Relaxed crystal structures

NiInW2O8 (P1), relaxed in r2SCAN+U:
{"group": "P1", "cell": {"a": 5.073, "b": 5.707, "c": 9.475, "alpha": 90.02, "beta": 91.61, "gamma": 90.83}, "sites": [["Ni", "1a", 0, 0, 0], ["Ni", "1a", 0.5001, 0.3266, 0.5026], ["In", "1a", -0.0004, 1.0013, 0.5005], ["In", "1a", 0.4998, 0.3383, 0.0021], ["W", "1a", 0.0073, 0.5008, 0.7487], ["W", "1a", 0.5066, 0.8435, 0.752], ["W", "1a", 0.5135, 0.8461, 0.2435], ["W", "1a", 0.999, 0.5029, 0.2556], ["O", "1a", 0.1562, 0.3053, 0.38], ["O", "1a", 0.1726, 0.7832, 0.3491], ["O", "1a", 0.1672, 0.774, 0.8543], ["O", "1a", 0.1362, 0.2891, 0.8749], ["O", "1a", 0.3507, 0.0565, 0.6192], ["O", "1a", 0.3079, 0.5622, 0.6407], ["O", "1a", 0.3118, 0.5667, 0.1442], ["O", "1a", 0.3404, 0.0458, 0.1125], ["O", "1a", 0.6511, 0.0412, 0.8825], ["O", "1a", 0.6857, 0.5589, 0.8529], ["O", "1a", 0.6376, 0.0537, 0.3789], ["O", "1a", 0.6955, 0.5637, 0.3572], ["O", "1a", 0.8619, 0.2946, 0.1249], ["O", "1a", 0.8122, 0.7728, 0.1328], ["O", "1a", 0.8082, 0.7712, 0.638], ["O", "1a", 0.8432, 0.3056, 0.6192]]}

NiAlMo2O8 (P1), relaxed in r2SCAN+U:
{"group": "P1", "cell": {"a": 4.944, "b": 5.526, "c": 9.012, "alpha": 90.74, "beta": 90.53, "gamma": 90.9}, "sites": [["Ni", "1a", 0, 0, 0], ["Ni", "1a", 0.4985, 0.2852, 0.5015], ["Al", "1a", -0.0019, 0.9782, 0.5016], ["Al", "1a", 0.4994, 0.3086, 0.0025], ["Mo", "1a", 0.0079, 0.475, 0.7519], ["Mo", "1a", 0.5062, 0.8232, 0.749], ["Mo", "1a", 0.5123, 0.8256, 0.2408], ["Mo", "1a", 0.9965, 0.4755, 0.2583], ["O", "1a", 0.1422, 0.2542, 0.3785], ["O", "1a", 0.1522, 0.7653, 0.3601], ["O", "1a", 0.1585, 0.7607, 0.8569], ["O", "1a", 0.1744, 0.2806, 0.8841], ["O", "1a", 0.3184, 0.0143, 0.6088], ["O", "1a", 0.3151, 0.5279, 0.6366], ["O", "1a", 0.3305, 0.5303, 0.136], ["O", "1a", 0.3521, 0.0479, 0.1126], ["O", "1a", 0.6386, 0.0411, 0.8809], ["O", "1a", 0.6721, 0.5244, 0.8615], ["O", "1a", 0.6745, 0.0089, 0.3869], ["O", "1a", 0.6848, 0.5244, 0.361], ["O", "1a", 0.8267, 0.2895, 0.1127], ["O", "1a", 0.8242, 0.7655, 0.1301], ["O", "1a", 0.8253, 0.7601, 0.6276], ["O", "1a", 0.8551, 0.2566, 0.6189]]}

NiGaW2O8 (Pc), relaxed in r2SCAN+U:
{"group": "Pc", "cell": {"a": 4.994, "b": 5.581, "c": 10.365, "beta": 118.02}, "sites": [["Ni", "2a", 0, 0.1498, 0], ["Ga", "2a", 0.4981, 0.1652, 0.504], ["W", "2a", 0.2444, 0.3248, 0.752], ["W", "2a", 0.7383, 0.3303, 0.251], ["O", "2a", 0.1776, 0.3836, 0.3596], ["O", "2a", 0.2434, 0.1155, 0.8849], ["O", "2a", 0.2796, 0.1241, 0.6115], ["O", "2a", 0.3202, 0.3887, 0.1396], ["O", "2a", 0.6958, 0.3871, 0.8572], ["O", "2a", 0.7114, 0.1267, 0.3821], ["O", "2a", 0.7714, 0.1218, 0.1227], ["O", "2a", 0.805, 0.387, 0.6309]]}

NiGaMo2O8 (P1), relaxed in r2SCAN+U:
{"group": "P1", "cell": {"a": 4.925, "b": 5.628, "c": 9.145, "alpha": 89.78, "beta": 90.6, "gamma": 90.58}, "sites": [["Ni", "1a", 0, 0, 0], ["Ni", "1a", 0.4963, 0.2951, 0.5034], ["Ga", "1a", -0.0045, 0.967, 0.5019], ["Ga", "1a", 0.4909, 0.3304, 0.0058], ["Mo", "1a", 0.0052, 0.4788, 0.749], ["Mo", "1a", 0.5, 0.8325, 0.7587], ["Mo", "1a", 0.5109, 0.837, 0.2443], ["Mo", "1a", 0.9944, 0.4743, 0.2589], ["O", "1a", 0.1483, 0.2662, 0.3805], ["O", "1a", 0.1682, 0.7634, 0.3589], ["O", "1a", 0.1541, 0.7621, 0.8595], ["O", "1a", 0.157, 0.2812, 0.8843], ["O", "1a", 0.3185, 0.0235, 0.6137], ["O", "1a", 0.3066, 0.5369, 0.6387], ["O", "1a", 0.3121, 0.5473, 0.139], ["O", "1a", 0.3468, 0.0552, 0.1161], ["O", "1a", 0.6402, 0.0419, 0.8837], ["O", "1a", 0.665, 0.5381, 0.8627], ["O", "1a", 0.6658, 0.0329, 0.3881], ["O", "1a", 0.6897, 0.543, 0.3638], ["O", "1a", 0.8326, 0.2885, 0.1193], ["O", "1a", 0.8063, 0.7646, 0.1313], ["O", "1a", 0.8125, 0.76, 0.634], ["O", "1a", 0.839, 0.2744, 0.6255]]}
